Relaxed surfaces of In2SnZnN4 (Pmn21)

Miller indices refer to the conventional cell with roughly a = 6.9 Å, b = 6.0 Å, c = 5.6 Å. A slab's termination, or an adsorbate's site, needn't be the most stable one. Unless it was free, the lattice is the bulk crystal's, which may come from another functional.

A (110) slab (12 In, 24 N, 6 Sn and 6 Zn atoms), relaxed in r2SCAN+rVV10:
48
Lattice="5.5825 0 0 0 9.1282 0 0 0 27.1256" pbc="T T F"
N 0.814 1.997 7.144
Zn 2.68 1.757 7.477
N 3.44 9.096 7.575
In 5.489 0.216 7.676
N 0.661 5.187 8.301
Sn 0.059 3.254 8.55
In 2.72 5.145 8.488
N 3.561 3.221 8.566
Sn 2.815 8.469 9.411
N 0.751 8.499 9.459
In 0.03 6.528 9.816
N 3.459 6.549 9.872
N 0.645 2.563 10.478
In 2.814 2.565 10.542
N 3.564 0.597 10.889
Zn 0.029 0.652 10.922
N 0.774 5.91 11.742
Zn 2.81 5.873 11.736
In 0.033 3.918 12.029
N 3.444 3.944 12.074
N 0.649 9.098 12.766
In 2.816 9.12 12.799
N 3.536 7.134 13.158
Sn 0.022 7.162 13.181
Sn 2.814 3.284 13.945
N 0.745 3.312 13.967
In 0.024 1.326 14.326
N 3.44 1.349 14.36
N 0.652 6.502 15.051
In 2.824 6.529 15.096
N 3.565 4.536 15.383
Zn 0.019 4.573 15.39
N 0.772 0.722 16.237
Zn 2.82 0.666 16.203
In 0.022 7.881 16.584
N 3.436 7.883 16.648
N 0.668 3.897 17.253
In 2.822 3.918 17.309
N 3.542 1.947 17.667
Sn 0.024 1.977 17.715
In 5.512 5.301 18.638
N 0.77 7.225 18.559
Sn 2.85 7.192 18.576
N 3.453 5.259 18.824
In 2.697 1.102 19.449
N 0.649 1.35 19.551
Zn 5.471 8.689 19.648
N 3.605 8.449 19.981

A (010) slab (8 In, 16 N, 4 Sn and 4 Zn atoms), relaxed in r2SCAN+rVV10:
32
Lattice="5.5825 0 0 0 6.8941 0 0 0 24.2829" pbc="T T F"
N 3.413 1.751 7.202
N 3.413 5.143 7.202
In 5.447 1.735 7.419
In 5.447 5.16 7.419
Sn 2.838 0 8.071
Zn 2.831 3.447 8.068
N 0.774 0 8.197
N 0.802 3.447 8.227
N 3.57 0 10.058
N 3.558 3.447 10.09
Zn 0.019 0 10.182
Sn 0.034 3.447 10.185
N 0.675 1.71 11.098
In 2.844 1.711 11.094
N 0.675 5.185 11.098
In 2.844 5.184 11.094
In 0.053 1.737 13.189
N 3.466 1.737 13.185
In 0.053 5.158 13.189
N 3.466 5.157 13.185
Sn 2.825 0 14.098
Zn 2.81 3.447 14.101
N 0.767 0 14.193
N 0.778 3.447 14.224
N 3.594 0 16.056
N 3.565 3.447 16.086
Zn 0.039 0 16.215
Sn 0.047 3.447 16.212
In 2.656 1.712 16.864
In 2.656 5.182 16.864
N 0.622 1.696 17.081
N 0.622 5.198 17.081

A (230) slab (24 In, 48 N, 12 Sn and 12 Zn atoms), relaxed in r2SCAN+rVV10:
96
Lattice="5.5825 0 0 0 23.8944 0 0 0 26.4038" pbc="T T F"
N 0.822 2.484 7.101
N 3.447 0.412 7.182
In 5.486 0.643 7.315
Zn 2.681 2.171 7.403
N 3.564 3.444 8.716
Sn 0.061 3.478 8.701
N 0.66 5.428 8.79
N 3.431 9.525 8.831
Sn 2.844 23.249 8.824
N 0.816 11.596 8.895
N 0.775 23.35 8.884
In 2.718 5.348 8.97
In 5.478 9.746 8.999
N 3.431 21.311 9.012
Zn 2.684 11.295 9.165
In 5.468 21.475 9.166
N 3.567 0.411 10.52
N 0.654 2.433 10.462
In 2.826 2.404 10.519
In 0.027 6.501 10.507
N 0.743 8.514 10.544
Sn 2.81 8.502 10.482
Sn 0.057 12.534 10.528
N 3.559 12.5 10.533
Zn 0.031 0.487 10.59
N 3.454 6.523 10.559
Zn 2.835 20.322 10.626
N 0.66 14.477 10.694
N 3.41 18.397 10.726
N 0.801 20.402 10.753
In 2.722 14.399 10.869
In 5.454 18.513 10.925
In 0.054 3.497 12.235
Zn 2.802 5.48 12.232
N 3.561 9.436 12.178
Zn 0.023 9.484 12.218
N 3.458 3.521 12.272
N 0.769 5.523 12.269
N 0.644 11.447 12.271
In 2.822 11.439 12.338
N 0.671 23.373 12.292
In 2.849 23.366 12.303
Sn 2.817 17.472 12.435
N 3.554 21.346 12.373
Sn 0.036 21.408 12.438
In 0.024 15.446 12.472
N 3.453 15.486 12.518
N 0.755 17.456 12.522
N 3.546 6.451 13.881
N 0.662 8.421 13.886
In 2.816 8.461 13.932
Sn 2.827 2.499 13.966
N 0.762 2.561 14.031
Sn 0.026 6.435 13.969
In 0.057 0.541 14.101
N 3.462 0.534 14.112
In 0.03 12.468 14.066
N 3.435 12.46 14.132
N 3.56 18.383 14.135
N 0.666 20.385 14.132
Zn 2.814 14.423 14.186
N 0.77 14.471 14.226
Zn 0.011 18.427 14.172
In 2.845 20.409 14.169
In 2.662 5.393 15.478
In 5.513 9.508 15.535
N 3.592 3.505 15.651
N 0.619 5.51 15.678
N 3.451 9.43 15.71
Zn 0.044 3.585 15.777
N 0.662 17.384 15.845
Zn 2.822 23.42 15.814
N 0.768 11.407 15.871
Sn 2.849 11.373 15.876
Sn 0.018 15.405 15.922
N 3.534 15.393 15.86
In 2.819 17.406 15.897
In 0.034 21.503 15.885
N 3.445 21.474 15.942
N 0.775 23.496 15.884
In 2.677 2.432 17.238
Zn 5.475 12.612 17.239
N 0.64 2.595 17.392
In 2.687 14.161 17.405
In 5.509 18.559 17.434
N 3.567 0.557 17.52
N 3.607 12.31 17.509
Sn 0.053 0.658 17.58
N 0.64 14.381 17.573
N 3.451 18.479 17.614
Sn 2.853 20.429 17.703
N 0.773 20.462 17.688
Zn 5.473 21.736 19.001
In 2.695 23.264 19.089
N 0.656 23.495 19.222
N 3.613 21.423 19.302

A (210) slab (16 In, 32 N, 8 Sn and 8 Zn atoms), relaxed in r2SCAN+rVV10:
64
Lattice="5.5825 0 0 0 13.8099 0 0 0 24.3571" pbc="T T F"
N 0.709 2.654 7.248
N 0.633 5.967 7.205
N 0.81 9.536 7.187
N 0.641 12.879 7.233
In 2.655 6.046 7.377
In 2.687 12.906 7.426
Sn 2.659 2.619 7.46
Zn 2.665 9.479 7.583
In 0.031 0.872 8.134
Zn 0.046 4.342 8.088
N 3.604 4.278 8.149
In 0.058 7.785 8.065
Sn 0.056 11.132 8.128
N 3.468 0.897 8.215
N 3.564 11.157 8.168
N 3.488 7.807 8.251
N 0.767 0.903 10.197
N 0.663 4.254 10.163
In 2.819 4.317 10.229
N 0.754 7.834 10.197
Sn 2.813 7.787 10.243
N 0.65 11.165 10.168
In 2.808 11.189 10.238
Zn 2.793 0.865 10.263
N 3.54 2.528 11.148
In 0.053 6.067 11.147
Zn 0.048 9.476 11.149
Sn 0.032 2.56 11.154
N 3.47 6.088 11.222
N 3.585 9.444 11.177
In 0.033 12.952 11.163
N 3.445 13.002 11.208
N 0.654 2.529 13.149
N 0.679 9.443 13.135
In 2.824 2.578 13.194
N 0.793 6.086 13.18
Zn 2.839 6.055 13.209
In 2.844 9.463 13.21
N 0.749 13.003 13.209
Sn 2.823 12.971 13.203
Zn 0.002 0.856 14.094
In 0.017 4.341 14.119
Sn 0.022 7.743 14.115
In 0.028 11.213 14.129
N 3.558 0.818 14.16
N 3.441 4.366 14.189
N 3.546 7.696 14.16
N 3.454 11.277 14.194
N 0.677 0.824 16.142
N 0.697 7.724 16.106
In 2.823 0.849 16.223
N 0.773 4.374 16.189
Sn 2.847 4.399 16.23
N 0.813 11.253 16.208
In 2.849 7.746 16.292
Zn 2.838 11.188 16.269
Zn 5.456 6.052 16.774
In 5.478 2.625 16.931
Sn 5.45 12.911 16.897
In 5.446 9.485 16.981
N 3.432 2.652 17.124
N 3.501 12.877 17.109
N 3.602 5.995 17.17
N 3.424 9.563 17.152
